Relaxed structures from a DFT study of these cases:
- bulk polar (Pca21) Hf0.5Zr0.5O2; ordered alloy, stress-free
- bulk rock-salt TaN; stress-free
- a shorted capacitor of polar (Pca21) Hf0.5Zr0.5O2 (001) between N-ended TaN(111) electrodes; 8 cation planes thick, ordered alloy, rock-salt TaN strained to fit the film, abrupt single-domain model

They can include metastable forms, forms that only their symmetry keeps from distorting, and reference structures, such as a clean host or a free molecule. Many lattices were held, and may come from another functional. Learned potentials proposed many of the starting structures, and made any amorphous part.

A periodic stack of film and electrode (24 Hf, 40 N, 96 O, 30 Ta and 24 Zr atoms), relaxed in r2SCAN+rVV10 with its third lattice vector free:
214
Lattice="5.2453 0 0 0.0046 15.1053 0 0.7963 -1.1734 30.5694" pbc="T T T"
Zr 2.739 12.444 0.038
Hf 5.103 4.702 0.086
Zr 2.532 7.49 0.082
Zr 2.508 2.597 0.196
Hf 0.106 10.085 0.164
Hf 5.184 14.914 0.23
O 0.779 6.449 0.591
O 3.412 0.831 0.654
O 0.777 1.579 0.786
O 3.41 5.779 0.766
O 4.068 8.47 1.21
O 1.527 8.922 1.291
O 1.462 13.965 1.263
O 4.086 3.423 1.356
O 1.418 3.928 1.379
O 4.164 13.472 1.362
O 2.181 11.644 2.045
O 4.823 10.79 2.095
Hf 0.275 7.552 2.519
Zr 2.969 9.856 2.586
Hf 0.38 12.582 2.628
Zr 2.928 14.897 2.586
Hf 0.306 2.499 2.662
Zr 2.924 4.887 2.655
O 4.733 0.724 3.185
O 2.105 1.572 3.201
O 4.727 5.813 3.225
O 2.067 6.633 3.159
O 4.134 8.464 3.813
O 1.366 8.934 3.804
O 4.039 13.504 3.847
O 1.505 13.974 3.845
O 4.026 3.456 3.865
O 1.382 3.901 3.878
O 3.405 10.772 4.527
O 0.793 11.637 4.513
Zr 2.58 2.504 5.146
Hf 5.203 4.846 5.132
Zr 2.563 7.559 5.097
Hf 5.204 9.869 5.12
Zr 2.603 12.555 5.147
Hf 5.204 14.884 5.11
O 3.419 0.731 5.692
O 0.776 1.551 5.706
O 3.4 5.782 5.678
O 0.791 6.593 5.736
O 1.492 8.948 6.348
O 4.135 3.464 6.377
O 1.486 3.896 6.381
O 4.026 8.48 6.363
O 4.144 13.516 6.363
O 1.386 13.961 6.368
O 4.74 10.829 6.998
O 2.117 11.648 7.045
Zr 2.934 -0.186 7.626
Hf 0.309 2.523 7.64
Zr 2.929 4.856 7.649
Hf 0.312 7.563 7.624
Zr 2.946 9.876 7.659
Hf 0.319 12.581 7.662
O 4.736 0.756 8.22
O 2.106 1.587 8.193
O 4.728 5.81 8.233
O 2.097 6.625 8.222
O 4.024 3.462 8.891
O 1.378 3.907 8.894
O 4.137 8.487 8.903
O 1.379 8.945 8.882
O 4.03 13.515 8.866
O 1.496 13.973 8.888
O 3.418 10.808 9.549
O 0.783 11.623 9.537
Hf 5.203 -0.186 10.124
Zr 2.576 2.517 10.171
Hf 5.199 4.844 10.16
Zr 2.568 7.539 10.158
Hf 5.2 9.864 10.186
Zr 2.587 12.585 10.168
O 3.398 0.726 10.684
O 0.765 1.581 10.71
O 3.396 5.771 10.714
O 0.769 6.611 10.757
O 4.127 3.457 11.416
O 1.476 3.922 11.415
O 4.021 8.475 11.44
O 1.479 8.945 11.416
O 4.135 13.529 11.37
O 1.388 13.981 11.395
O 4.727 10.829 12.046
O 2.12 11.655 12.076
Zr 2.948 -0.151 12.648
Hf 5.557 12.605 12.64
Hf 5.563 2.526 12.665
Zr 2.93 4.861 12.688
Hf 5.56 7.54 12.693
Zr 2.932 9.863 12.691
O 2.171 1.673 13.089
O 4.784 0.722 13.154
O 4.77 5.741 13.182
O 2.135 6.66 13.204
O 4.06 3.433 13.947
O 4.049 13.508 13.866
O 1.471 13.996 13.904
O 1.41 3.936 13.956
O 4.126 8.477 13.984
O 1.398 8.944 13.95
O 0.776 11.626 14.496
O 3.405 10.794 14.587
Hf 5.189 -0.177 15.141
Zr 2.587 2.473 15.126
Zr 2.571 12.592 15.075
Hf 5.181 4.852 15.151
Zr 2.545 7.509 15.223
Hf 5.21 9.9 15.164
O 3.239 0.572 15.374
O 0.683 1.733 15.399
O 3.291 5.602 15.47
O 0.58 6.744 15.491
O 4.141 13.384 16.358
O 1.422 9.067 16.492
O 1.439 13.953 16.461
O 3.994 3.399 16.551
O 1.371 3.907 16.556
O 4.044 8.552 16.571
O 2.096 11.677 16.943
O 4.737 10.92 17.027
O 4.891 0.46 17.236
O 2.226 6.866 17.32
Hf 5.49 2.332 17.444
Zr 3.071 -0.331 17.516
Zr 2.823 4.992 17.549
Hf 5.599 7.585 17.573
Zr 2.946 10.044 17.605
O 2.157 1.494 17.732
Hf 5.608 12.597 17.702
O 4.822 5.677 17.793
N 3.999 13.158 19.196
N 1.328 -0.602 19.352
N 1.239 8.636 19.397
N 3.938 1.034 19.536
N 0.961 2.855 19.463
N 3.717 4.064 19.495
N 1.514 5.63 19.483
N 3.937 7.274 19.52
N 3.766 10.13 19.543
N 1.256 11.656 19.457
Ta 1.976 1.209 19.818
Ta 4.868 5.618 19.903
Ta 2.367 13.19 20.503
Ta 4.697 -0.487 20.616
Ta 2.197 7.204 20.593
Ta 4.777 11.55 20.642
Ta 4.802 8.785 20.719
Ta 2.001 10.199 20.661
Ta 4.564 2.655 20.78
Ta 2.142 4.069 20.811
N 2.643 2.118 21.506
N 5.589 6.987 21.655
N 5.684 13.178 21.781
N 5.6 1.113 21.902
N 5.565 4.228 21.894
N 3.023 5.68 21.939
N 2.961 8.615 21.941
N 2.935 11.784 21.92
N 2.963 -0.425 21.969
N 5.742 10.21 22.119
Ta 3.846 10.209 23.028
Ta 3.786 1.248 23.084
Ta 1.173 -0.451 23.208
Ta 1.406 2.638 23.175
Ta 3.829 4.075 23.162
Ta 1.172 5.777 23.228
Ta 4.057 7.162 23.182
Ta 1.172 8.501 23.231
Ta 3.988 13.21 23.248
Ta 1.138 11.872 23.287
N 4.694 -0.257 24.417
N 2.101 1.125 24.431
N 4.856 2.633 24.415
N 2.108 4.178 24.458
N 4.748 5.569 24.464
N 2.211 7.168 24.48
N 4.675 8.759 24.459
N 2.105 10.17 24.45
N 4.7 11.604 24.505
N 2.142 13.183 24.498
Ta 2.965 -0.395 25.668
Ta 3.055 5.653 25.705
Ta 5.55 1.064 25.876
Ta 5.698 4.036 25.855
Ta 3.004 8.578 25.912
Ta 5.613 10.111 25.871
Ta 3.084 11.796 25.873
N 1.189 -0.41 26.71
N 1.315 2.593 26.789
N 3.923 4.155 26.832
N 3.968 7.166 26.762
N 1.211 8.625 26.819
N 3.865 10.175 26.801
N 3.918 13.269 26.79
N 3.832 1.09 26.899
N 1.348 5.538 26.908
N 1.296 11.611 26.867
Ta 3.154 2.654 27.77
Ta 5.737 6.964 27.832
Ta 5.719 13.097 27.754
O 4.508 6.164 29.076
O 1.694 13.766 29.082
O 4.45 2.525 29.342
O 1.602 7.513 29.346
O 1.967 2.563 29.382
O 4.676 12.589 29.362
O 4.327 9.505 30.19
O 1.712 10.621 30.174
